Relaxed structures from a DFT study of the reaction O-H* + O-Sn(NMe2)3* → (O)2Sn(NMe2)2* + HNMe2 (later ligand exchange; following O-H* + Sn(NMe2)4 → O-Sn(NMe2)3* + HNMe2; the grafted Sn is bonded to one O of the surface) on hydroxylated bixbyite In2O3(111), with 3.4 bridging OH per nm²

They can include metastable forms and reference structures, such as a clean host or a free molecule. Learned potentials proposed many of the starting structures, and made any amorphous part.

A slab (C4H22In48N2O78Sn), relaxed in r2SCAN+rVV10 with the first 49 atoms held:
155
Lattice="14.3236 0 0 -7.1618 12.4046 0 0 0 27.5" pbc="T T F"
H 4.276 0.312 6.001
H 11.913 3.546 6
H 5.291 8.563 6
H 0.086 6.326 6.257
H -1.729 9.163 6.256
H 1.632 9.319 6.257
O 4.125 0.157 6.938
O 12.12 3.493 6.937
O 5.232 8.755 6.94
O -0.043 6.332 7.211
O 1.694 9.202 7.21
O -1.659 9.272 7.21
O 3.449 5.996 7.622
O -3.696 6.416 7.621
O 0.241 12.394 7.621
O 8.838 3.029 7.812
O 5.363 3.233 7.812
O 7.277 6.14 7.812
O 10.528 0.13 7.859
O 2.008 3.218 7.858
O 8.942 9.052 7.859
In -1.904 5.331 8.169
In 3.492 8.091 8.17
In -1.595 11.385 8.169
In 3.666 1.933 8.328
In 7.031 1.986 8.265
In 10.812 2.209 8.328
In 9.084 5.096 8.264
In 5.364 5.319 8.264
In 7 8.26 8.328
In -0.003 8.269 8.389
In 1.7 5.216 8.525
In -3.497 8.32 8.525
In 1.79 11.269 8.525
In 0.347 2.245 8.673
In -5.394 10.978 8.673
In 5.04 11.583 8.672
O 1.87 0.644 8.817
O 12.826 1.298 8.816
O 6.782 10.46 8.818
O -0.257 4.351 9.133
O 3.517 10.007 9.134
O -3.268 10.448 9.133
O 5.279 0.783 9.196
O 11.002 4.181 9.196
O 5.198 7.437 9.195
O -1.653 7.294 9.305
O 1.667 7.327 9.305
O -0.021 10.185 9.306
O 5.453 4.939 10.325
O 8.724 5.174 10.344
O 7.34 2.214 10.351
O 3.467 2.343 10.523
O 7.451 8.199 10.51
O 10.532 1.845 10.557
O 1.945 4.884 10.676
O -3.899 8.279 10.69
O 1.963 11.655 10.717
O 0.288 2.027 10.843
O -5.544 11.143 10.826
O 5.259 11.642 10.849
In 2.042 0.869 11.181
In 5.398 1.298 11.191
In 12.532 1.348 11.153
In 10.484 4.03 11.215
In 5.562 7.08 11.214
In 6.899 10.171 11.172
In 0.006 4.153 11.288
In -3.58 10.34 11.315
In 3.576 10.305 11.308
In 7.16 4.108 11.372
In 1.782 6.919 11.444
In 0.274 10.481 11.436
In 3.813 4.221 11.457
In 8.903 6.979 11.451
In -2.059 7.396 11.452
In 8.788 1.184 11.583
O -0.292 6.264 11.763
O 1.84 9.012 11.764
O -1.586 9.548 11.786
O -1.922 3.417 11.912
O 5.2 9.041 11.978
O -3.266 12.399 11.969
O 6.881 0.055 12.112
O 10.844 5.917 12.121
O 3.757 6.418 12.124
O 5.577 3.043 12.369
O 8.881 3.26 12.449
O 6.993 6.014 12.364
O 7.306 10.435 13.239
O 1.586 0.963 13.318
O 12.572 1.01 13.282
O 9.035 7.486 13.44
O 3.477 10.606 13.437
O 0.301 3.991 13.45
O 3.293 4.067 13.461
O -3.86 10.181 13.473
O 9.113 0.792 13.726
O 1.489 6.973 13.803
O -1.861 7.625 13.784
In -0.347 6.051 13.945
In 2.091 9.048 13.941
O 0.369 10.25 13.927
In -1.603 3.084 14.036
In -1.781 9.686 13.967
In -3.755 12.328 14.126
In 7.15 0.055 14.227
In 5.389 9.468 14.195
In 7.097 12.345 14.224
In 3.498 6.06 14.329
In 10.651 6.348 14.299
In 5.132 3.179 14.429
In 7.26 6.31 14.429
In 8.756 9.292 14.442
In 1.848 2.918 14.482
In 3.818 12.397 14.465
In 8.827 2.987 14.566
O -1.985 5.067 14.787
O 3.792 8.131 14.762
O -1.852 11.616 14.795
O 6.913 2.1 14.854
O 8.934 5.086 14.863
O 5.456 5.227 14.894
O 3.615 1.829 15.055
O 10.931 2.518 15.067
O 6.938 8.281 15.052
O 5.547 11.354 15.204
O -0.047 1.981 15.358
O -5.449 11.389 15.391
O 2.161 4.782 15.7
O -4.077 8.118 15.68
H -0.43 1.992 16.261
H -5.428 11.497 16.347
O 10.222 0.069 16.455
H 2.351 4.745 16.642
H -4.228 7.981 16.619
Sn 10.733 1.849 16.941
N 8.962 2.901 17.175
H -1.778 4.272 17.266
H 9.867 4.802 17.273
H 7.887 1.111 17.446
H 6.918 2.586 17.519
H 8.128 4.793 17.537
N 12.588 2.221 17.744
C 9.054 4.248 17.744
C 7.876 2.141 17.801
C -1.454 3.617 18.08
H -0.37 3.743 18.191
H 12.805 0.262 18.469
C 13.041 1.285 18.77
H 9.202 4.221 18.832
H -0.194 1.369 18.871
H 7.956 2.144 18.897
H -1.921 3.942 19.02
H 12.605 1.477 19.76

A slab (C4H22In48N2O78Sn), relaxed in r2SCAN+rVV10 with the first 49 atoms held:
155
Lattice="14.3236 0 0 -7.1618 12.4046 0 0 0 27.5" pbc="T T F"
H 4.276 0.312 6.001
H 11.913 3.546 6
H 5.291 8.563 6
H 0.086 6.326 6.257
H -1.729 9.163 6.256
H 1.632 9.319 6.257
O 4.125 0.157 6.938
O 12.12 3.493 6.937
O 5.232 8.755 6.94
O -0.043 6.332 7.211
O 1.694 9.202 7.21
O -1.659 9.272 7.21
O 3.449 5.996 7.622
O -3.696 6.416 7.621
O 0.241 12.394 7.621
O 8.838 3.029 7.812
O 5.363 3.233 7.812
O 7.277 6.14 7.812
O 10.528 0.13 7.859
O 2.008 3.218 7.858
O 8.942 9.052 7.859
In -1.904 5.331 8.169
In 3.492 8.091 8.17
In -1.595 11.385 8.169
In 3.666 1.933 8.328
In 7.031 1.986 8.265
In 10.812 2.209 8.328
In 9.084 5.096 8.264
In 5.364 5.319 8.264
In 7 8.26 8.328
In -0.003 8.269 8.389
In 1.7 5.216 8.525
In -3.497 8.32 8.525
In 1.79 11.269 8.525
In 0.347 2.245 8.673
In -5.394 10.978 8.673
In 5.04 11.583 8.672
O 1.87 0.644 8.817
O 12.826 1.298 8.816
O 6.782 10.46 8.818
O -0.257 4.351 9.133
O 3.517 10.007 9.134
O -3.268 10.448 9.133
O 5.279 0.783 9.196
O 11.002 4.181 9.196
O 5.198 7.437 9.195
O -1.653 7.294 9.305
O 1.667 7.327 9.305
O -0.021 10.185 9.306
O 7.338 2.214 10.342
O 5.471 4.946 10.322
O 8.721 5.177 10.339
O 3.487 2.361 10.495
O 7.458 8.211 10.529
O 10.538 1.828 10.573
O 1.958 4.901 10.683
O -3.915 8.261 10.681
O 1.954 11.656 10.718
O 0.316 2.03 10.833
O 5.258 11.648 10.842
O -5.583 11.142 10.858
In 2.09 0.884 11.115
In 12.561 1.363 11.113
In 5.435 1.28 11.201
In 10.479 4.005 11.231
In 5.584 7.036 11.187
In 6.876 10.181 11.157
In 0.028 4.164 11.293
In -3.594 10.321 11.303
In 3.568 10.343 11.309
In 7.172 4.099 11.388
In 3.828 4.224 11.45
In 1.802 6.948 11.456
In 8.908 6.963 11.467
In -2.068 7.381 11.451
In 0.252 10.496 11.478
In 8.744 1.185 11.593
O -0.279 6.271 11.771
O 1.914 9.043 11.791
O -1.628 9.53 11.762
O -1.889 3.401 11.882
O 5.194 9.014 11.898
O -3.254 12.376 11.908
O 10.836 5.9 12.138
O 3.778 6.433 12.131
O 6.861 0.051 12.174
O 5.551 3.06 12.337
O 7.006 6.015 12.38
O 8.863 3.276 12.454
O 12.79 0.912 13.241
O 1.734 1.047 13.244
O 7.089 10.503 13.374
O 0.309 3.984 13.478
O 3.316 4.094 13.457
O 9.025 7.487 13.463
O -3.952 10.215 13.454
O 3.709 10.654 13.526
O 9.084 0.711 13.625
O 1.499 7.004 13.796
O -1.898 7.624 13.768
O 0.322 10.167 13.771
In -1.823 9.671 13.947
In -1.605 3.155 14.03
In -0.334 6.093 13.957
In 2.084 9.123 13.979
In 5.339 9.269 14.026
In 0.145 0.054 14.091
In -3.665 12.37 14.073
In 10.998 0.289 14.251
In 3.485 6.061 14.327
In 10.651 6.335 14.332
In 5.192 3.193 14.42
In 0.05 12.384 14.429
In 1.911 2.965 14.492
In 7.288 6.267 14.455
In 8.741 9.289 14.472
O 10.952 2.412 14.64
In 8.914 2.948 14.616
O 6.938 2.129 14.775
O -1.953 5.118 14.811
O 3.746 8.137 14.786
O -1.888 11.559 14.781
O 8.958 5.089 14.946
O 5.451 5.261 14.888
O 6.899 8.284 15.022
O 3.655 1.85 15.055
O 0.065 1.9 15.356
O -5.539 11.436 15.379
O 2.171 4.808 15.708
O -4.1 8.168 15.68
O 0.983 11.765 16.192
O 4.147 12.254 16.236
H -0.133 1.835 16.297
H -5.51 11.611 16.326
H -4.131 8.102 16.638
H 2.352 4.784 16.651
N 9.132 2.361 16.895
H 11.146 2.97 16.979
Sn 9.586 0.276 17.085
H 7.079 1.998 17.229
H 9.975 4.238 17.362
C 10.208 3.176 17.492
H 7.59 3.671 17.502
C 7.877 2.621 17.63
H 10.308 2.969 18.565
H 8.004 2.425 18.702
H 0.551 11.586 19.137
N 2.499 12.373 19.09
H 11.7 0.454 19.221
H 1.799 10.412 19.584
H 4.193 11.161 19.586
C 1.507 11.472 19.651
C 3.81 12.19 19.683
H 1.356 11.704 20.713
H 10.928 0.021 20.754

A slab (C4H22In48N2O78Sn), relaxed in r2SCAN+rVV10 with the first 49 atoms held:
155
Lattice="14.3236 0 0 -7.1618 12.4046 0 0 0 27.5" pbc="T T F"
H 4.276 0.312 6.001
H 11.913 3.546 6
H 5.291 8.563 6
H 0.086 6.326 6.257
H -1.729 9.163 6.256
H 1.632 9.319 6.257
O 4.125 0.157 6.938
O 12.12 3.493 6.937
O 5.232 8.755 6.94
O -0.043 6.332 7.211
O 1.694 9.202 7.21
O -1.659 9.272 7.21
O 3.449 5.996 7.622
O -3.696 6.416 7.621
O 0.241 12.394 7.621
O 8.838 3.029 7.812
O 5.363 3.233 7.812
O 7.277 6.14 7.812
O 10.528 0.13 7.859
O 2.008 3.218 7.858
O 8.942 9.052 7.859
In -1.904 5.331 8.169
In 3.492 8.091 8.17
In -1.595 11.385 8.169
In 3.666 1.933 8.328
In 7.031 1.986 8.265
In 10.812 2.209 8.328
In 9.084 5.096 8.264
In 5.364 5.319 8.264
In 7 8.26 8.328
In -0.003 8.269 8.389
In 1.7 5.216 8.525
In -3.497 8.32 8.525
In 1.79 11.269 8.525
In 0.347 2.245 8.673
In -5.394 10.978 8.673
In 5.04 11.583 8.672
O 1.87 0.644 8.817
O 12.826 1.298 8.816
O 6.782 10.46 8.818
O -0.257 4.351 9.133
O 3.517 10.007 9.134
O -3.268 10.448 9.133
O 5.279 0.783 9.196
O 11.002 4.181 9.196
O 5.198 7.437 9.195
O -1.653 7.294 9.305
O 1.667 7.327 9.305
O -0.021 10.185 9.306
O 5.453 4.939 10.326
O 8.724 5.175 10.344
O 7.34 2.214 10.351
O 3.467 2.342 10.523
O 7.451 8.2 10.51
O 10.532 1.846 10.556
O 1.945 4.883 10.676
O -3.899 8.278 10.69
O 1.963 11.655 10.717
O 0.288 2.027 10.843
O -5.544 11.143 10.826
O 5.258 11.641 10.849
In 2.042 0.868 11.181
In 5.398 1.297 11.192
In 12.532 1.348 11.152
In 10.484 4.031 11.215
In 5.561 7.079 11.214
In 6.898 10.171 11.172
In 0.006 4.152 11.289
In -3.58 10.34 11.315
In 3.576 10.303 11.307
In 7.16 4.108 11.372
In 1.782 6.918 11.444
In 0.274 10.481 11.436
In 3.814 4.221 11.457
In 8.903 6.979 11.451
In -2.058 7.396 11.452
In 8.788 1.184 11.581
O -0.292 6.263 11.764
O 1.84 9.011 11.764
O -1.586 9.547 11.786
O -1.922 3.417 11.912
O 5.2 9.04 11.978
O -3.266 12.399 11.969
O 6.881 0.055 12.111
O 10.845 5.918 12.123
O 3.757 6.417 12.124
O 5.578 3.042 12.369
O 8.882 3.261 12.448
O 6.993 6.015 12.364
O 7.305 10.436 13.24
O 1.586 0.963 13.318
O 12.572 1.01 13.28
O 9.035 7.484 13.441
O 3.478 10.604 13.436
O 0.301 3.99 13.451
O 3.294 4.067 13.461
O -3.86 10.18 13.473
O 9.113 0.792 13.721
O 1.489 6.973 13.804
O -1.86 7.625 13.786
In -0.348 6.05 13.946
In 2.091 9.047 13.941
O 0.369 10.25 13.925
In -1.603 3.083 14.037
In -1.781 9.686 13.967
In -3.755 12.327 14.127
In 7.151 0.055 14.227
In 5.389 9.468 14.196
In 7.097 12.346 14.224
In 3.498 6.059 14.329
In 10.652 6.347 14.3
In 5.133 3.179 14.429
In 7.26 6.31 14.429
In 8.756 9.292 14.442
In 1.848 2.918 14.482
In 3.816 12.396 14.459
In 8.828 2.987 14.565
O -1.986 5.065 14.789
O 3.792 8.131 14.763
O -1.851 11.616 14.795
O 6.914 2.1 14.855
O 8.933 5.086 14.864
O 5.457 5.227 14.894
O 3.615 1.828 15.056
O 10.931 2.514 15.067
O 6.937 8.282 15.053
O 5.545 11.356 15.206
O -0.048 1.979 15.357
O -5.448 11.388 15.391
O 2.163 4.78 15.7
O -4.077 8.118 15.679
H -0.439 1.988 16.259
H -5.428 11.498 16.347
O 10.208 0.061 16.445
H 2.347 4.746 16.643
H -4.228 7.981 16.619
Sn 10.729 1.837 16.937
N 8.969 2.902 17.178
H -1.76 4.247 17.331
H 9.893 4.793 17.269
H 7.872 1.125 17.449
H 6.923 2.611 17.528
H 8.156 4.802 17.54
N 12.592 2.182 17.737
C 9.077 4.248 17.744
C 7.876 2.154 17.807
C -1.449 3.563 18.126
H -0.365 3.679 18.255
H 12.823 0.195 18.377
C 13.049 1.206 18.723
H -0.187 1.295 18.832
H 9.229 4.223 18.832
H 7.959 2.153 18.902
H -1.926 3.86 19.07
H 12.609 1.35 19.72
